Relaxed structures: amorphous Zr48La26Si14Ti12 oxide

A learned potential made each cell by melting and quenching, and DFT then relaxed it at 0 K.

A cell of the glass, with its volume free (La10O67Si5Ti4Zr17), relaxed in r2SCAN+rVV10:
103
Lattice="11.0773 0 0 0 11.0773 0 0 0 11.0773" pbc="T T T"
O 9.271 5.184 0.249
Zr 5.82 2.376 0.287
Ti 10.916 8.66 0.439
O 3.365 6.187 0.517
O 3.447 8.817 0.616
O 9.204 7.945 0.853
O 4.509 3.908 1.016
O 7.65 2.927 1.198
O 5.897 6.347 1.32
Si 2.845 7.535 1.315
O 1.211 7.753 1.437
O 1.735 4.374 1.515
O 0.421 1.743 1.616
Zr 10.895 4.021 1.613
Zr 8.077 9.709 1.8
La 8.033 6.105 2.133
O 5.603 1.731 2.324
O 6.073 9.819 2.259
O 8.339 0.562 2.35
O 10.285 9.787 2.5
La 2.65 2.407 2.595
Zr 4.561 5.352 2.635
O 10.362 5.607 2.7
Zr 10.32 0.662 2.917
O 3.363 7.184 2.855
O 3.263 10.999 2.902
O 9.498 3.025 3.023
Zr 7.436 2.589 3.24
O 6.438 4.393 3.242
Zr 5.207 0.057 3.407
O 8.074 8.254 3.399
La 0.059 7.696 3.64
O 0.789 3.643 3.917
O 3.356 4.316 3.872
O 0.823 0.73 4.303
O 5.385 6.489 4.275
O 8.523 5.842 4.453
O 6.712 1.107 4.645
Zr 9.964 4.388 4.642
O 3.83 1.54 4.672
O 2.023 8.803 4.686
O 9.327 0.666 4.772
Zr 2.441 10.747 4.783
Zr 3.906 7.768 4.916
Si 8.156 8.441 5.026
O 4.474 9.964 5.143
O 0.199 6.005 5.2
O 8.083 3.488 5.252
Zr 6.749 5.31 5.313
O 9.724 8.527 5.428
O 7.424 9.889 5.362
Si 7.904 0.359 5.478
Zr 1.823 4.618 5.475
O 5.421 3.633 5.756
O 3.012 6.31 5.833
Si 4.303 2.483 5.917
O 7.321 7.436 5.983
O 10.915 3.603 6.358
O 2.906 3.096 6.55
La 10.826 1.299 6.561
O 4.768 8.072 6.846
O 1.923 11.067 6.842
O 8.158 0.812 7.007
O 4.957 1.436 7.04
Ti 5.082 9.908 7.099
O 1.269 5.367 7.433
O 6.632 5.429 7.372
La 10.706 7.531 7.363
La 6.954 2.945 7.666
O 10.791 10.26 7.909
O 1.729 8.578 7.985
Zr 6.797 7.385 8.08
Si 1.346 10.144 8.134
O 6.506 9.564 8.172
La 3.05 6.58 8.298
O 4.021 10.287 8.406
O 9.122 3.273 8.464
Zr 0.05 4.129 8.536
O 8.684 8.084 8.53
O 0.749 2.156 8.595
La 3.236 1.591 8.746
O 9.836 5.746 8.66
La 8.571 10.551 9.119
O 5.077 7.291 9.377
O 3.973 4.593 9.499
O 1.747 10.965 9.486
O 7.113 1.635 9.785
O 1.383 5.112 9.893
O 7.358 6.53 9.976
O 10.875 7.744 9.986
O 6.591 3.985 10.126
Ti 9.209 6.66 10.112
O 9.565 1.202 10.331
Zr 8.65 3.036 10.426
Zr 0.465 1.271 10.578
Zr 5.493 5.648 10.556
La 5.108 9.758 10.582
O 4.607 0.974 10.67
O 10.737 3.322 10.719
O 2.315 2.499 10.821
Ti 2.63 4.354 10.882
O 7.452 9.834 11.015
O 10.893 10.349 11.066

A cell of the glass, with its volume free (La8O64Si5Ti4Zr17), relaxed in r2SCAN+rVV10:
98
Lattice="10.8537 0 0 0 10.8537 0 0 0 10.8537" pbc="T T T"
O 1.862 4.934 0.101
Zr 9.506 0.017 0.227
Zr 8.365 7.655 0.233
O 3.809 6.611 0.485
O 7.807 9.704 0.548
O 1.284 7.704 0.571
O 9.588 2.038 0.688
O 0.695 10.662 0.754
O 7.285 3.904 0.852
O 4.519 4.303 0.954
Zr 2.597 0.643 1.05
O 4.914 0.377 1.279
O 10.111 4.464 1.489
O 2.869 9.412 1.524
Zr 0.649 5.957 1.589
Zr 5.354 2.297 1.692
Ti 8.705 3.244 1.777
O 7.608 7.385 2.048
Zr 0.7 9.101 2.116
O 3.277 2.243 2.193
La 5.566 6.137 2.231
O 10.306 7.411 2.388
O 7.275 1.708 2.455
O 4.99 8.328 2.557
La 6.736 9.851 2.554
O 9.766 10.365 2.641
O 1.662 5.131 3.103
O 1.871 10.667 3.158
O 1.856 7.877 3.422
O 5.444 3.303 3.526
O 8.495 3.992 3.489
Zr 3.519 9.194 3.63
Zr 3.02 3.485 3.823
La 8.819 6.337 3.899
O 1.122 2.501 4.073
O 3.944 5.387 4.13
O 5.129 10.564 4.154
Si 9.426 10.791 4.211
Zr 7.211 2.6 4.391
O 6.595 6.369 4.404
O 9.128 1.518 4.486
O 8.118 9.882 4.586
Zr 1.696 0.812 4.92
Zr 2.12 6.32 4.869
O 3.493 1.921 5.134
O 3.858 7.732 5.072
O 10.72 10.327 5.172
O 10.832 5.697 5.307
O 3.067 10.235 5.535
Ti 4.783 0.572 5.729
O 2.152 4.197 5.677
Zr 5.145 6.149 5.697
O 6.287 1.571 5.81
La 10.561 3.353 5.976
O 9.146 7.448 5.97
O 7.88 3.86 6.068
O 1.142 7.71 6.189
O 5.289 4.201 6.52
Si 10.599 6.892 6.473
O 0.837 1.358 6.732
La 7.711 9.158 6.784
O 3.341 6.025 6.864
O 9.009 0.398 7.107
O 5.866 7.505 7.092
Si 6.769 3.945 7.239
O 5.328 10.314 7.168
Ti 10.831 10.361 7.182
La 3.404 8.61 7.256
Zr 3.226 3.977 7.393
O 3.745 1.884 7.922
O 10.637 6.187 7.937
O 10.124 8.863 7.892
O 1.622 10.162 7.897
O 9.436 2.865 8.237
O 1.527 3.383 8.262
O 6.848 5.27 8.264
O 6.619 2.837 8.406
Si 9.126 1.299 8.458
Zr 2.031 1.212 8.697
Ti 6.204 7.149 8.942
O 10.549 0.68 9.117
O 2.173 7.779 9.093
O 7.669 8.115 9.073
O 4.116 4.764 9.344
La 5.559 0.457 9.368
Zr 0.186 7.624 9.397
O 4.92 8.408 9.472
O 8.07 0.73 9.553
Zr 6.162 4.155 9.996
O 3.216 10.65 9.988
La 0.011 3.611 10.059
O 5.403 2.368 10.516
O 1.818 2 10.557
O 6.563 6.275 10.601
O 9.952 6.323 10.569
O 9.982 8.91 10.595
Zr 3.221 8.436 10.672
Si 3.466 5.1 10.829

A cell of the glass, with its volume free (La10O67Si5Ti4Zr17), relaxed in r2SCAN+rVV10:
103
Lattice="11.1027 0 0 0 11.1027 0 0 0 11.1027" pbc="T T T"
O 10.762 3.289 0.019
O 0.795 9.421 0.097
Si 4.518 6.222 0.191
O 2.934 6.497 0.25
O 5.214 7.677 0.412
O 7.759 6.611 0.51
La 6.652 9.923 0.628
O 7.556 1.081 0.767
Ti 10.205 9.879 1.023
O 10.365 0.566 1.089
La 6.041 3.087 1.068
La 2.931 8.826 1.191
La 1.16 2.079 1.31
La 9.718 5.007 1.492
O 4.946 5.42 1.606
O 4.552 10.687 1.597
O 3.786 2.205 1.666
Zr 6.595 6.747 2.095
O 8.672 10.048 2.126
La 2.462 5.238 2.282
O 0.269 6.594 2.381
Si 3.868 0.784 2.466
Zr 8.621 0.988 2.472
O 2.264 0.256 2.62
O 6.336 8.633 2.581
O 9.879 2.557 2.729
O 7.512 4.868 2.691
O 0.133 9.399 2.743
O 6.925 2.046 2.983
O 2.94 7.355 3.056
O 1.214 3.52 3.287
O 8.47 7.083 3.404
Zr 10.464 7.634 3.83
O 4.461 1.072 3.957
O 10.036 5.151 3.999
O 3.704 4.576 4.234
O 5.372 6.654 4.227
Zr 1.375 10.4 4.217
O 3.338 9.644 4.345
Zr 10.708 3.274 4.43
Ti 8.171 5.174 4.393
O 8.427 0.759 4.585
O 6.312 4.074 4.83
Si 5.098 5.141 4.842
La 6.989 8.661 4.812
O 9.34 9.375 4.819
Zr 6.468 1.735 4.896
Zr 3.439 7.724 4.922
O 10.902 0.486 4.992
O 1.021 8.547 5.033
O 6.186 10.808 5.27
Si 9.452 10.872 5.371
O 8.86 3.666 5.47
O 2.238 0.544 5.756
O 7.624 6.297 5.755
Zr 4.233 10.892 5.839
O 10.17 7.058 5.949
O 0.596 2.854 6.134
La 2.959 3.165 6.2
O 4.872 1.759 6.296
O 4.658 5.425 6.387
O 2.284 6.952 6.441
O 4.593 8.768 6.395
O 7.363 2.077 6.752
O 9.508 10.939 6.99
Zr 0.424 8.109 7.083
O 7.632 8.63 7.096
Zr 0.425 1.028 7.237
Ti 8.607 6.977 7.195
Ti 8.54 3.48 7.285
O 1.132 9.962 7.584
O 9.205 5.247 7.947
O 4.78 10.927 7.932
O 2.405 4.801 8.001
Si 2.584 6.394 7.964
O 9.924 2.651 8.087
Zr 5.932 1.598 8.214
O 2.023 1.872 8.208
O 4.483 3.255 8.226
Zr 5.421 5.109 8.232
O 9.805 8.172 8.24
O 6.98 6.484 8.435
O 7.089 3.821 8.523
O 4.041 6.885 8.51
Zr 4.862 8.92 8.517
Zr 8.424 9.8 8.593
O 1.249 7.032 8.659
O 7.568 0.543 8.911
O 11.004 0.471 9.176
La 0.332 4.511 9.249
O 6.57 9.214 9.451
Zr 1.521 10.387 9.639
Zr 3.283 2.369 9.811
O 3.346 9.337 9.758
Zr 8.071 5.493 9.919
O 5.245 1.849 10.183
La 9.193 1.684 10.261
O 5.227 5.182 10.259
O 9.978 5.802 10.409
O 9.089 9.795 10.593
O 2.341 0.78 10.688
O 2.314 3.673 10.874
O 8.013 3.833 11.053

A cell of the glass, with its volume free (La8O64Si5Ti5Zr16), relaxed in r2SCAN+rVV10:
98
Lattice="11.0139 0 0 0 11.0139 0 0 0 11.0139" pbc="T T T"
O 8.8 6.346 0.095
O 4.123 2.813 0.206
O 1.415 7.844 0.31
O 6.603 1.718 0.403
O 6.195 5.042 0.489
O 8.664 3.07 0.7
O 6.576 8.606 0.768
Zr 6.608 10.545 0.918
Zr 9.724 4.717 1.205
O 2.785 5.16 1.178
Zr 2.987 7.176 1.364
La 0.741 10.099 1.384
O 3.141 9.361 1.528
O 0.348 3.674 1.684
Zr 4.774 4.276 1.721
O 8.087 0.255 2.02
O 10.713 6.466 1.954
O 9.84 9.088 2.261
Zr 7.856 2.44 2.435
O 2.821 0.703 2.612
O 5.303 10.627 2.633
O 4.947 6.171 2.652
O 7.922 6.992 2.678
Si 3.684 10.346 2.674
O 6.064 3.103 2.753
O 8.819 4.266 3.067
Ti 9.609 7.475 3.121
O 10.968 0.301 3.333
O 3.429 3.68 3.342
O 2.505 7.162 3.323
La 1.322 5.043 3.454
Ti 6.38 6.712 3.612
Zr 9.149 10.49 3.706
O 8.988 1.749 4.05
Zr 2.865 2.026 4.208
O 3.502 9.653 4.156
O 0.982 2.867 4.303
O 5.765 8.195 4.387
O 10.304 6.191 4.493
O 9.291 8.653 4.648
O 7.378 10.936 4.589
O 7 5.491 4.831
Ti 10.963 1.438 4.855
Ti 8.856 5.027 4.946
Zr 5.556 10.249 4.911
Zr 3.391 7.548 5.118
O 4.307 0.887 5.243
O 1.575 0.556 5.295
O 2.191 5.827 5.723
O 9.829 0.318 5.882
O 9.106 3.542 5.909
Zr 7.966 1.509 6.022
O 1.855 8.53 5.967
O 6.436 2.89 6.182
O 2.946 2.71 6.323
O 4.542 6.354 6.34
Zr 2.731 10.328 6.346
O 4.524 9.185 6.403
O 8.857 6.039 6.633
La 10.454 7.977 6.579
O 6.325 0.272 6.742
O 0.338 2.341 6.897
Zr 4.889 2.084 7.105
La 6.52 5.3 7.211
Ti 3.188 5.353 7.234
Si 1.791 2.762 7.474
O 4.495 4.102 7.723
O 3.966 0.295 7.873
O 8.405 1.539 7.976
O 9.301 9.651 8.038
O 1.542 10.235 8.028
O 1.654 4.273 8.063
La 10.15 4.544 8.082
La 10.604 0.624 8.401
La 5.932 9.758 8.383
O 10.746 6.901 8.569
O 2.995 6.494 8.691
O 2.167 1.874 8.788
O 5.641 7.056 8.858
O 7.899 4.278 8.95
O 5.778 2.108 9.076
O 3.812 8.973 9.283
Si 4.127 7.374 9.409
O 7.787 8.074 9.351
Si 8.772 9.331 9.544
Zr 2.796 10.837 9.487
O 10.106 2.562 9.614
Zr 8.033 2.515 9.753
O 7.779 10.566 10.082
O 10.992 5.055 10.482
Zr 10.712 7.096 10.519
O 10.07 9.156 10.507
O 4.747 0.205 10.606
Si 5.201 1.802 10.572
O 1.301 0.407 10.678
La 1.591 3.378 10.83
Zr 6.822 6.84 10.82
O 4.439 7.095 10.98

A cell of the glass, with its volume free (La10O67Si5Ti4Zr17), relaxed in r2SCAN+rVV10:
103
Lattice="11.0207 0 0 0 11.0207 0 0 0 11.0207" pbc="T T T"
Ti 6.913 1.522 0.015
Zr 3.438 2.759 0.169
O 6.891 10.753 0.329
La 1.671 8.964 0.456
O 3.488 6.967 0.712
O 6.265 4.699 0.941
O 9.763 5.201 0.891
La 0.196 1.385 1.091
O 10.676 8.022 1.411
La 1.387 5.517 1.454
Zr 5.363 6.447 1.549
O 5.783 8.457 1.595
O 9.152 10.371 1.603
Zr 8.143 4.226 1.739
O 3.59 4.358 1.682
La 4.719 10.668 1.765
O 7.285 2.143 1.855
Zr 7.721 8.746 1.897
O 3.371 1.824 2.082
O 1.133 10.505 2.074
O 7.551 6.62 2.192
O 1.177 3.253 2.5
O 9.706 2.918 2.595
Ti 8.266 0.89 2.815
Zr 10.63 9.496 2.954
O 7.019 10.454 3.016
Ti 3.315 3.331 3.155
O 1.94 6.952 3.192
O 3.487 9.091 3.169
Si 10.915 3.606 3.512
O 4.648 6.585 3.461
O 9.012 8.342 3.512
O 10.034 0.443 3.615
O 7.869 4.557 3.717
O 10.812 5.236 3.7
Si 3.374 7.573 3.685
O 4.8 0.246 4.239
O 4.906 2.967 4.232
Zr 8.277 6.539 4.279
O 2.461 4.442 4.39
O 7.834 1.496 4.46
O 0.492 8.759 4.582
O 6.868 8.158 4.766
O 0.085 2.842 4.956
Si 4.523 1.603 5.092
Zr 0.903 6.754 5.09
Zr 6.601 10.244 5.058
O 2.899 1.755 5.296
O 3.106 7.584 5.32
Zr 9.801 1.092 5.583
La 2.532 10.044 5.575
La 7.003 3.396 5.761
O 9.835 6.708 5.806
O 8.406 10.527 5.929
O 7.469 5.687 5.972
Zr 1.935 3.53 6.101
O 0.297 0.011 6.326
La 5.435 7.244 6.332
O 5.209 9.609 6.31
O 5.534 1.471 6.366
O 1.298 5.456 6.625
O 9.013 2.468 6.786
O 1.012 8.053 6.858
La 9.827 9.014 6.895
O 3.682 3.889 7.074
Zr 8.887 5.845 7.626
O 7.729 7.545 7.566
O 3.049 10.92 7.635
O 1.248 2.903 7.973
O 5.618 5.381 7.97
O 7.892 4.14 8.169
Si 4.15 4.76 8.325
Zr 1.182 6.796 8.399
O 9.625 0.365 8.498
La 5.2 10.876 8.458
O 5.42 8.379 8.56
La 1.097 0.487 8.668
O 3.219 6.061 8.656
O 10.156 7.462 8.696
O 10.77 4.984 8.75
Zr 8.819 2.29 8.892
O 7.624 9.688 8.9
O 6.975 1.462 9.108
O 2.222 8.392 9.176
Si 0.645 3.71 9.276
Ti 7.156 7.979 9.264
O 8.164 6.181 9.632
O 4.543 3.928 9.692
Zr 6.601 4.796 9.838
O 10.67 2.598 9.894
Zr 4.026 7.782 9.908
Zr 8.987 10.403 10.312
O 1.779 4.058 10.399
O 5.862 6.749 10.434
O 0.836 6.732 10.548
O 0.008 10.281 10.458
O 7.854 3.397 10.622
O 2.135 1.368 10.662
O 3.99 9.645 10.694
Zr 9.861 6.865 10.814
O 8.932 1.254 10.928
O 8.353 8.372 10.932
O 5.045 1.564 10.989

A cell of the glass, with its volume free (La8O64Si5Ti4Zr17), relaxed in r2SCAN+rVV10:
98
Lattice="11.0646 0 0 0 11.0646 0 0 0 11.0646" pbc="T T T"
O 2.204 8.228 0.097
O 1.158 0.025 0.364
O 2.17 4.328 0.548
La 9.584 2.16 0.587
O 10.276 4.459 0.556
O 7.73 9.449 0.579
Si 7.155 10.96 0.627
O 5.269 4.12 0.688
O 5.598 0.033 0.829
O 4.998 7.987 0.82
La 3.609 10.132 1.078
O 9.078 7.319 1.167
O 7.199 5.681 1.321
Zr 6.964 7.718 1.662
O 7.948 0.683 1.84
La 0.454 8.2 1.775
Si 0.838 0.468 1.909
O 7.973 3.428 1.929
O 0.346 2.008 2.032
Zr 9.108 5.3 2.015
O 10.691 10.48 2.319
Zr 5.83 4.633 2.553
La 1.621 4.529 2.728
O 10.9 6.155 2.734
O 2.365 6.974 2.68
O 2.104 0.072 2.831
O 5.197 2.537 3.028
O 5.758 6.693 3.099
Zr 7.147 2.02 3.321
O 7.175 8.892 3.295
O 4.078 9.338 3.303
O 4.009 4.789 3.564
O 8.362 6.577 3.699
Zr 3.942 7.313 3.769
La 8.978 10.352 3.864
O 9.966 4.313 4.004
O 9.067 1.8 4.094
O 2.295 2.844 4.206
O 6.689 0.347 4.377
O 6.916 3.863 4.38
Ti 4.023 3.002 4.492
O 0.135 8.21 4.509
Zr 10.183 6.464 4.663
Ti 7.025 7.683 4.83
Zr 5.018 10.406 4.841
Si 9.705 3.01 4.961
La 1.496 0.749 5.254
O 4.047 1.184 5.278
O 5.429 8.454 5.298
O 3.104 6.823 5.543
O 6.301 6.165 5.627
O 0.006 2.571 5.713
O 8.348 8.748 5.732
O 10.39 10.758 5.7
O 2.618 9.736 6.034
Ti 7.418 4.792 6.088
O 0.513 6.098 6.136
Zr 1.538 7.964 6.127
O 8.798 3.273 6.308
O 4.388 3.483 6.268
O 8.926 5.975 6.325
O 5.144 10.589 6.877
Zr 9.473 9.702 7.152
Zr 4.894 1.724 7.385
La 4.045 5.467 7.499
O 10.895 8.284 7.533
O 0.989 1.241 7.663
Zr 10.436 2.399 7.74
O 6.619 4.7 7.65
O 6.769 1.335 7.867
Zr 10.326 6.189 7.863
Zr 3.634 9.722 7.925
O 2.544 7.803 7.985
O 9.271 0.647 8.121
O 10.808 4.304 8.236
O 3.493 0.725 8.377
O 8.336 9.283 8.712
Si 7.974 1.327 8.885
O 5.028 3.126 8.984
O 2.543 4.146 9.022
O 1.88 9.992 9.097
O 8.573 2.798 9.3
O 8.933 6.318 9.3
O 0.709 6.38 9.446
O 4.728 8.876 9.424
Zr 1.742 0.911 9.593
Ti 1.33 8.23 9.638
O 4.737 6.161 9.665
O 0.244 2.37 9.893
La 6.978 4.813 9.912
Zr 0.824 4.458 10.084
Zr 8.797 8.144 10.224
Si 5.209 7.599 10.294
O 7.747 0.663 10.362
O 6.83 7.328 10.389
O 10.766 8.648 10.444
Zr 3.806 3.44 10.551
O 3.182 1.612 10.852
